Relaxed structures: amorphous La40Y39Ta21 oxide

A learned potential made each cell by melting and quenching, and DFT then relaxed it at 0 K.

A cell of the glass, with its volume free (La15O65Ta8Y15), relaxed in r2SCAN+rVV10:
103
Lattice="11.5079 0 0 0 11.5079 0 0 0 11.5079" pbc="T T T"
Y 10.169 2.081 0.199
O 9.001 6.74 0.185
O 9.242 9.492 0.154
O 6.18 1.275 0.321
O 0.659 5.739 0.252
O 4.086 6.323 0.537
O 0.766 2.693 0.887
La 4.696 11.192 0.998
O 8.792 0.493 1.168
O 10.009 4.117 1.258
O 3.884 8.892 1.28
O 11.397 0.002 1.462
Ta 9.837 10.42 1.693
Ta 0.341 4.628 1.816
Y 4.488 3.936 1.883
O 6.766 4.02 1.882
O 11.072 8.884 2.003
O 2.312 4.676 2.105
La 1.859 9.763 2.145
Ta 4.452 7.219 2.174
O 6.29 7.633 2.175
Y 7.195 1.75 2.331
La 8.371 5.738 2.398
Y 0.992 1.526 2.822
O 6.123 11.311 2.79
O 2.845 0.45 2.86
O 11.286 6.026 2.993
O 5.201 2.422 3.329
O 4.73 5.646 3.281
O 9.129 10.209 3.44
O 2.973 7.644 3.461
O 0.484 3.546 3.562
O 8.895 1.909 3.69
O 8.659 7.466 4.078
La 6.91 9.225 4.058
O 4.437 9.642 4.333
La 2.14 5.439 4.438
La 10.896 8.294 4.491
O 1.459 9.84 4.471
La 4.518 0.531 4.551
O 11.357 1.007 4.611
O 8.309 4.746 4.595
La 6.01 4.073 4.875
Y 9.267 0.197 5.114
La 10.129 3.284 5.064
O 3.683 4.122 5.305
O 7.011 11.401 5.282
Ta 3.055 8.732 5.364
O 1.59 7.433 5.75
O 10.629 10.176 6.105
Y 0.922 11.451 6.177
O 5.562 2.251 6.349
La 8.402 6.343 6.344
O 8.322 2.129 6.351
O 4.378 7.92 6.437
O 7.484 8.64 6.41
O 2.95 1.079 6.456
O 10.362 7.472 6.679
O 1.114 4.793 6.773
O 2.658 10.006 6.774
Ta 6.872 0.961 6.898
O 6.247 5.314 7.009
O 11.319 2.226 7.203
O 5.261 11.177 7.212
La 3.386 3.316 7.326
O 8.639 11.415 7.437
O 9.669 4.209 7.688
Y 9.333 9.28 7.736
Y 5.802 9.077 7.768
Y 0.761 7.166 7.882
Ta 3.455 11.46 8.086
Ta 0.097 3.949 8.194
Y 9.4 1.871 8.458
O 1.564 0.172 8.566
O 6.928 1.33 8.785
Ta 5.985 5.869 8.811
O 7.847 6.654 8.758
O 3.925 1.498 9.118
O 4.455 4.71 9.055
O 11.318 5.662 9.128
O 1.855 3.639 9.164
O 11.049 8.651 9.247
O 7.619 9.392 9.156
O 3.946 9.98 9.186
O 2.411 6.976 9.407
O 5.395 7.56 9.469
O 10.947 3.015 9.83
O 10.102 0.42 10.079
La 9.162 4.951 10.137
La 0.472 10.589 10.244
La 5.872 2.851 10.266
O 6.732 5.031 10.332
O 8.416 2.72 10.45
La 7.741 11.327 10.538
Y 2.579 5.209 10.613
Y 3.511 8.389 10.603
Y 2.17 1.957 10.665
Y 7.354 8.058 10.853
O 6.191 9.785 11.42
O 3.708 3.252 11.45
Y 11.076 7.641 11.454
O 1.437 8.796 11.453
O 2.409 11.498 11.49

A cell of the glass, with its volume free (La15O65Ta8Y15), relaxed in r2SCAN+rVV10:
103
Lattice="11.5756 0 0 0 11.5756 0 0 0 11.5756" pbc="T T T"
O 3.152 10.281 0.018
La 2.707 7.583 0.206
O 0.516 8.499 0.166
O 10.659 11.553 0.202
O 6.016 4.058 0.268
O 4.514 1.597 0.438
Y 11.079 6.489 0.501
La 8.327 3.702 0.584
Y 2.588 0.627 1.154
O 1.674 2.645 1.18
O 7.933 0.923 1.263
Y 5.934 0.016 1.511
La 4.023 3.717 1.462
O 1.442 5.932 1.558
O 7.671 5.931 1.658
Y 11.199 9.943 1.706
O 9.687 8.013 1.772
O 10.253 2.375 2.016
Y 5.791 7.489 1.965
O 6.671 9.558 2.006
O 3.697 8.136 2.304
O 10.287 5.369 2.352
Y 0.498 3.96 2.452
O 1.191 11.285 2.52
O 4.101 0.271 2.779
O 7.599 3.051 2.789
O 4.878 5.536 2.803
Ta 8.796 1.439 2.931
Ta 9.006 6.626 2.854
O 9.716 11.236 3.113
O 0.662 8.799 3.388
O 2.594 3.999 3.572
La 2.677 6.468 3.608
O 7.162 7.182 3.801
La 2.81 9.844 3.761
Y 6.551 4.625 3.856
La 7.884 9.759 3.903
O 7.228 0.518 3.961
O 0.437 2.903 4.483
O 8.671 5.216 4.525
O 9.461 7.701 4.511
La 0.103 0.488 4.601
O 0.573 5.534 4.696
O 9.314 2.045 4.782
O 5.467 9.848 4.842
La 4.327 1.038 4.927
O 5.766 3.04 5.196
O 2.334 0.052 5.325
O 2.414 8.13 5.315
Y 11.553 8.13 5.343
Ta 1.808 4.105 5.426
Y 10.315 3.929 5.546
Ta 7.941 6.725 5.689
O 3.142 5.46 5.917
O 10.655 10.15 5.941
Y 7.417 1.686 5.986
O 6.422 5.665 6.078
O 3.083 2.786 6.216
O 7.414 8.553 6.236
O 5.815 0.223 6.619
Ta 5.913 9.869 6.706
O 11.517 1.347 6.799
Y 4.8 4.123 6.946
O 0.669 4.063 6.989
O 9.241 6.443 7.001
Y 2.828 7.424 7.292
O 9.271 3.605 7.383
O 0.657 7.572 7.38
O 4.519 8.955 7.491
Y 10.375 11.366 7.677
O 8.469 0.989 7.805
La 1.776 1.728 7.934
O 6.482 2.941 7.967
O 6.938 9.976 8.372
O 3.857 5.711 8.51
La 8.547 8.13 8.586
O 0.936 10.864 8.636
Ta 8.254 2.758 8.809
O 3.813 3.159 8.983
O 3.866 11.572 8.978
La 10.745 4.846 9.069
O 9.788 9.947 9.272
La 0.183 8.538 9.364
O 6.727 7.443 9.475
O 2.653 8.808 9.472
O 1.163 3.378 9.627
Ta 2.601 4.668 9.639
O 9.893 2.102 9.814
O 8.245 4.469 9.774
O 1.363 6.125 9.809
La 5.325 9.238 9.947
Ta 2.447 10.771 9.853
Y 5.248 1.558 9.982
O 10.172 6.917 10.03
La 5.879 5.502 10.158
O 7.34 1.977 10.361
O 1.71 0.795 10.63
La 8.633 11.54 10.695
O 6.167 11.138 10.943
O 3.458 5.033 11.222
Y 11.498 2.056 11.362
O 10.78 4.328 11.465
O 5.047 7.375 11.489

A cell of the glass, with its volume free (La15O65Ta8Y15), relaxed in r2SCAN+rVV10:
103
Lattice="11.5473 0 0 0 11.5473 0 0 0 11.5473" pbc="T T T"
O 2.961 8.957 0.215
O 2.484 0.421 0.487
Y 4.682 7.645 0.526
O 1.219 3.476 0.556
O 8.924 1.897 0.698
O 6.861 4.104 0.794
O 7.092 6.856 0.833
O 0.004 6.181 1.13
La 3.419 4.083 1.303
La 9.282 5.735 1.375
O 8.025 10.608 1.449
O 11.23 10.854 1.351
La 6.788 1.374 1.508
Y 0.975 1.416 1.65
O 4.703 5.898 1.911
Y 2.981 10.104 2.15
O 4.681 0.225 2.273
O 4.832 8.796 2.393
La 7.198 8.751 2.738
O 2.45 2.674 2.864
O 9.463 7.508 2.917
Y 9.661 11.301 2.936
O 5.185 2.768 3.033
O 8.49 4.533 3.122
Y 6.333 4.792 3.063
Y 0.421 7.147 3.108
O 2.133 8.464 3.235
O 11.008 1.531 3.346
O 2.109 5.747 3.337
O 2.265 0.186 3.434
O 8.134 1.319 3.638
Ta 3.889 1.369 3.606
Y 3.846 7.094 3.559
O 6.437 6.915 3.951
O 10.951 5.057 4.174
Y 9.647 3.053 4.324
Y 1.379 4.037 4.416
O 10.802 10.357 4.566
O 4.684 5.093 4.712
O 7.649 9.937 4.851
O 4.914 0.572 5.026
La 9.253 6.581 5.1
La 0.783 0.726 5.218
O 2.835 2.106 5.304
O 0.001 7.695 5.252
Y 7.027 1.095 5.561
O 7.316 5.039 5.557
O 4.322 7.642 5.735
O 11.485 2.815 5.813
Ta 5.826 6.321 5.787
O 1.665 9.847 6.097
Ta 11.289 9.434 6.243
O 8.747 2.462 6.282
Y 4.124 3.554 6.344
O 1.997 4.914 6.32
La 2.119 7.263 6.493
O 7.045 7.59 6.63
O 9.455 8.718 6.671
Ta 7.627 9.58 6.748
La 3.689 10.848 6.929
O 6.008 2.515 6.96
O 5.755 9.898 7.101
O 11.095 11.214 7.052
O 7.953 11.426 7.174
O 5.228 5.516 7.432
O 9.682 5.737 7.369
La 7.74 4.26 7.731
La 0.058 4.354 7.655
Y 9.668 1.105 7.819
O 0.212 8.334 7.89
O 3.494 3.144 8.27
O 2.908 6.842 8.568
La 5.371 8.033 8.612
O 7.832 9.015 8.745
O 3.676 0.591 8.842
Y 9.716 7.542 8.818
O 3.529 9.402 8.758
O 11.081 2.399 8.908
La 5.56 2.033 9.28
O 8.427 2.519 9.321
Y 3.642 4.959 9.409
O 1.439 4.27 9.538
O 6.173 4.216 9.579
La 1.916 1.962 9.914
O 11.403 6.397 9.895
La 1.59 8.214 9.917
O 9.495 0.189 10.018
O 8.258 5.965 9.972
O 0.957 10.579 10.049
O 5.168 6.347 10.411
Ta 9.799 2.356 10.675
O 10.037 9.185 10.666
Y 7.723 10.211 10.691
La 4.045 10.816 10.701
O 5.778 9.108 10.769
O 6.296 0.386 10.881
O 3.935 3.047 10.885
Ta 6.766 5.419 10.961
Ta 10.961 10.829 10.998
O 10.343 4.126 11.14
O 11.404 1.317 11.235
Ta 0.664 5.133 11.169
O 2.442 5.921 11.336

A cell of the glass, with its volume free (La16O65Ta8Y14), relaxed in r2SCAN+rVV10:
103
Lattice="11.5547 0 0 0 11.5547 0 0 0 11.5547" pbc="T T T"
O 10.406 9.227 0.042
O 4.688 0.392 0.099
O 2.855 2.874 0.223
O 2.781 8.573 0.625
O 5.761 5.929 0.874
Y 10.001 4.709 1.013
La 8.283 8.577 1.074
O 7.751 4.09 1.288
La 1.986 4.762 1.313
O 7.662 11.018 1.334
O 11.467 6.431 1.377
La 10.074 0.154 1.582
O 10.052 2.442 1.55
O 2.32 11.116 1.556
O 8.609 6.472 1.798
La 3.771 1.554 2.045
Ta 2.49 9.404 2.268
O 1.407 2.593 2.615
O 4.227 3.77 2.944
Y 6.903 5.374 2.912
O 6.728 9.102 2.91
O 0.949 8.639 2.961
O 9.666 9.301 3.039
Y 10.207 7.035 3.261
Ta 7.157 10.948 3.29
O 10.335 4.792 3.372
O 0.028 0.196 3.464
O 5.612 0.427 3.462
O 3.818 9.05 3.504
O 8.55 0.695 3.632
Y 9.348 2.804 3.562
O 2.224 5.671 3.752
O 2.854 0.766 4.043
Ta 1.143 1.605 4.177
O 5.121 6.054 4.254
O 7.537 3.791 4.386
O 8.111 6.609 4.43
Ta 3.761 4.684 4.533
Y 11.256 9.824 4.457
O 11.05 2.459 4.899
La 6.395 8.042 5.028
O 2.173 3.287 5.07
O 7.095 10.427 5.229
La 0.285 4.732 5.265
O 11.22 7.419 5.262
La 2.328 7.655 5.274
La 4.052 10.858 5.313
O 1.776 9.939 5.367
La 6.518 2.053 5.697
O 4.777 3.703 5.876
Y 8.21 5.198 6.144
O 1.113 0.94 6.274
O 4.417 8.591 6.285
O 3.168 5.69 6.367
O 4.725 1.03 6.55
O 10.6 9.57 6.53
O 9.911 3.998 6.667
O 8.511 1.241 7.012
O 6.717 6.671 7.039
La 2.877 2.388 7.147
Y 10.744 1.962 7.162
O 0.271 5.905 7.203
La 8.51 10.569 7.346
Ta 10.99 7.734 7.421
O 1.303 8.227 7.444
O 7.005 3.737 7.499
Y 1.157 10.516 7.463
Y 5.227 5.179 7.633
O 9.322 6.63 7.575
O 3.357 10.378 7.945
O 6.514 9.29 8.111
O 0.802 3.328 8.161
Ta 4.615 8.999 8.176
O 10.888 11.521 8.386
O 3.743 4.009 8.748
La 2.099 5.786 8.675
O 4.085 7.256 8.723
O 9.742 8.881 8.777
La 10.409 4.842 8.912
Y 7.835 2.207 8.953
Y 7.702 7.431 8.975
O 6.251 0.795 9.3
O 9.932 2.576 9.311
O 2.49 1.13 9.354
O 11.485 6.97 9.395
O 0.837 9.66 9.749
O 6.113 5.961 9.775
Ta 10.521 10.399 10.003
O 8.68 11.032 10.013
O 4.576 9.442 10.138
La 4.499 2.262 10.167
La 0.628 2.246 10.399
O 6.604 3.35 10.488
O 8.691 5.615 10.594
La 2.724 10.78 10.681
O 6.884 8.45 10.836
Y 6.449 10.799 10.759
O 2.556 6.257 11.032
Y 4.609 7.294 10.992
O 0.134 4.355 11.139
O 11.335 0.194 11.167
Ta 7.013 4.982 11.28
Y 0.594 7.705 11.293

A cell of the glass, with its volume free (La15O65Ta8Y15), relaxed in r2SCAN+rVV10:
103
Lattice="11.4536 0 0 0 11.4536 0 0 0 11.4536" pbc="T T T"
O 8.013 5.427 0.066
O 8.836 9.663 0.07
O 4.167 4.948 0.339
Ta 8.864 0.104 0.377
O 0.059 4.045 0.363
Y 11.308 6.172 0.415
La 2.695 2.933 0.815
O 2.74 8.583 0.923
Ta 3.088 10.503 1.028
La 11.36 9.668 1.433
O 6.94 7.664 1.532
Y 10.319 2.754 1.561
Y 3.062 6.404 1.603
O 10.348 0.447 1.724
O 9.716 7.015 1.652
La 5.751 0.736 1.762
O 7.729 2.251 1.803
Ta 8.055 6.155 1.864
O 4.907 9.896 1.939
O 3.27 0.843 1.973
O 7.841 11.009 2.12
O 0.91 6.29 2.446
O 0.858 2.57 2.549
O 9.154 4.504 2.523
O 3.045 4.335 2.708
O 1.882 10.293 2.719
O 6.679 4.864 2.767
O 9.878 9.362 3.079
Y 7.576 9.014 3.218
Ta 7.797 3.354 3.427
O 4.045 6.863 3.591
Y 9.343 0.122 3.744
Y 1.424 0.866 3.738
O 5.926 2.381 3.745
O 9.486 2.318 3.782
O 8.308 6.907 3.838
La 3.983 9.245 3.93
Y 1.264 4.43 3.96
Y 4.73 4.568 3.972
La 10.693 7.296 3.955
O 5.789 11.176 4.255
O 6.182 8.419 4.812
O 11.271 11.108 4.94
O 3.191 0.308 4.988
Ta 4.875 1.2 5.084
O 8.474 10.034 5.099
O 0.994 2.593 5.317
O 7.854 3.741 5.303
O 11.064 5.308 5.256
O 4.22 2.96 5.523
O 1.952 8.11 5.507
O 2.617 5.13 5.616
O 5.586 5.472 5.801
Y 7.296 6.712 5.835
Y 3.866 6.908 5.921
La 10.225 3.032 5.995
O 10.486 8.474 6.123
O 9.181 0.798 6.265
Ta 10.051 10.305 6.37
O 4.193 9.387 6.485
La 6.619 10.123 6.498
La 1.959 10.191 6.729
O 5.638 0.955 6.755
Y 2.475 3.096 7.005
La 0.772 6.611 7.063
La 6.25 3.656 7.296
O 5.935 7.732 7.429
O 8.3 5.648 7.56
O 11.283 10.837 7.766
O 2.47 0.961 7.901
O 8.743 10.057 7.855
O 3.168 7.172 8.065
O 1.422 4.624 8.219
O 10.706 2.334 8.286
O 4.234 3.357 8.385
Ta 4.549 8.684 8.417
O 0.459 8.294 8.563
La 8.873 0.963 8.678
O 2.977 9.833 8.846
O 5.771 10.136 8.845
O 6.947 2.191 8.967
La 4.578 0.936 9.266
O 6.51 4.994 9.406
Ta 8.208 5.972 9.44
Y 0.906 0.514 9.454
Y 10.02 9.056 9.535
Y 0.07 3.787 9.653
La 3.853 5.373 9.657
O 8.079 7.789 9.661
O 10.066 5.585 9.753
O 4.669 7.864 10.156
Y 1.939 8.319 10.185
O 1.632 2.332 10.281
O 10.275 11.214 10.312
O 1.906 6.239 10.937
O 7.119 0.266 11.089
O 9.234 1.986 11.085
La 6.893 3.222 11.088
O 11.374 8.28 11.13
La 6.381 9.244 11.171
O 1.626 10.76 11.247
O 4.404 10.935 11.173
O 4.902 2.179 11.378

A cell of the glass, with its volume free (La15O65Ta8Y15), relaxed in r2SCAN+rVV10:
103
Lattice="11.5641 0 0 0 11.5641 0 0 0 11.5641" pbc="T T T"
O 4.55 5.074 0.021
O 8.816 7.678 0.139
Ta 3.377 9.213 0.103
O 1.702 10.373 0.318
Y 6.412 0.121 0.352
Ta 3.312 3.62 0.53
O 4.266 11.12 0.55
Y 9.352 5.559 0.643
O 2.315 1.937 0.749
Y 6.421 3.522 0.688
O 11.354 6.631 0.656
La 6.919 8.324 1.377
La 0.159 8.807 1.376
O 10.731 3.794 1.531
O 2.263 4.602 1.914
O 6.71 1.579 1.985
O 3.569 8.991 1.991
O 4.543 3.412 2.12
O 6.228 6.14 2.117
La 3.808 6.536 2.079
O 6.518 10.307 2.34
O 7.789 4.131 2.44
Y 0.342 5.507 2.451
La 3.198 11.48 2.617
O 10.249 0.972 2.914
O 9.467 6.221 2.919
O 1.53 7.21 2.89
O 10.093 9.794 3.127
O 1.168 10.177 3.079
La 8.04 0.024 3.387
La 9.72 3.248 3.623
Ta 7.417 5.667 3.638
Y 5.857 2.679 3.742
Ta 11.347 11.32 3.831
O 7.461 7.602 3.944
O 1.263 0.981 3.992
La 2.241 3.086 4.284
O 4.324 7.287 4.305
O 0.181 4.348 4.361
O 4.122 1.675 4.535
Y 9.631 7.989 4.486
O 3.881 10.442 4.545
La 2.323 8.641 4.553
O 7.78 2.095 4.746
O 5.982 4.757 4.735
O 8.534 4.79 4.972
La 5.858 9.082 5.112
O 0.12 8.171 5.282
O 7.213 10.826 5.301
O 10.636 11.198 5.541
O 2.786 4.624 5.848
Y 4.509 5.979 6.129
La 0.535 5.836 6.168
O 9.877 6.585 6.34
La 3.424 0.323 6.425
O 8.941 8.911 6.43
Y 7.683 3.526 6.562
O 2.66 7.344 6.637
O 1.745 2.083 6.716
O 6.621 7.235 6.786
O 1.881 10.057 6.827
La 8.577 11.503 7.043
Y 11.157 9.227 7.122
O 4.49 9.732 7.199
O 9.374 2.455 7.397
O 6.619 1.242 7.501
Ta 8.453 7.158 7.53
Y 11.438 1.642 8.006
Y 2.713 3.683 8.001
O 4.423 4.969 8.04
O 8.338 5.324 8.025
Ta 2.913 8.707 7.969
O 0.866 4.857 8.153
O 10.924 11.114 8.211
O 4.033 1.872 8.511
O 6.606 3.608 8.638
O 4.222 7.646 8.832
O 9.927 7.934 8.778
O 1.101 8.425 8.76
O 8.205 10.171 8.857
Ta 5.904 1.887 9.096
La 5.873 9.47 9.129
O 7.475 7.681 9.332
Y 8.863 3.542 9.542
O 1.332 1.087 9.644
La 5.826 5.831 9.596
O 3.113 10.033 9.683
Y 0.742 10.524 9.847
O 5.505 0.098 9.862
O 10.407 2.062 9.944
La 0.708 6.234 10.077
Ta 8.947 8.956 10.221
Y 3.304 0.767 10.509
O 10.521 4.701 10.499
O 7.231 1.973 10.618
O 2.013 4.11 10.671
O 10.595 9.652 10.911
O 4.662 2.498 11.041
O 7.652 4.806 11.03
Y 0.193 2.851 11.327
O 5.122 8.436 11.304
O 7.569 9.932 11.281
O 2.323 7.664 11.518
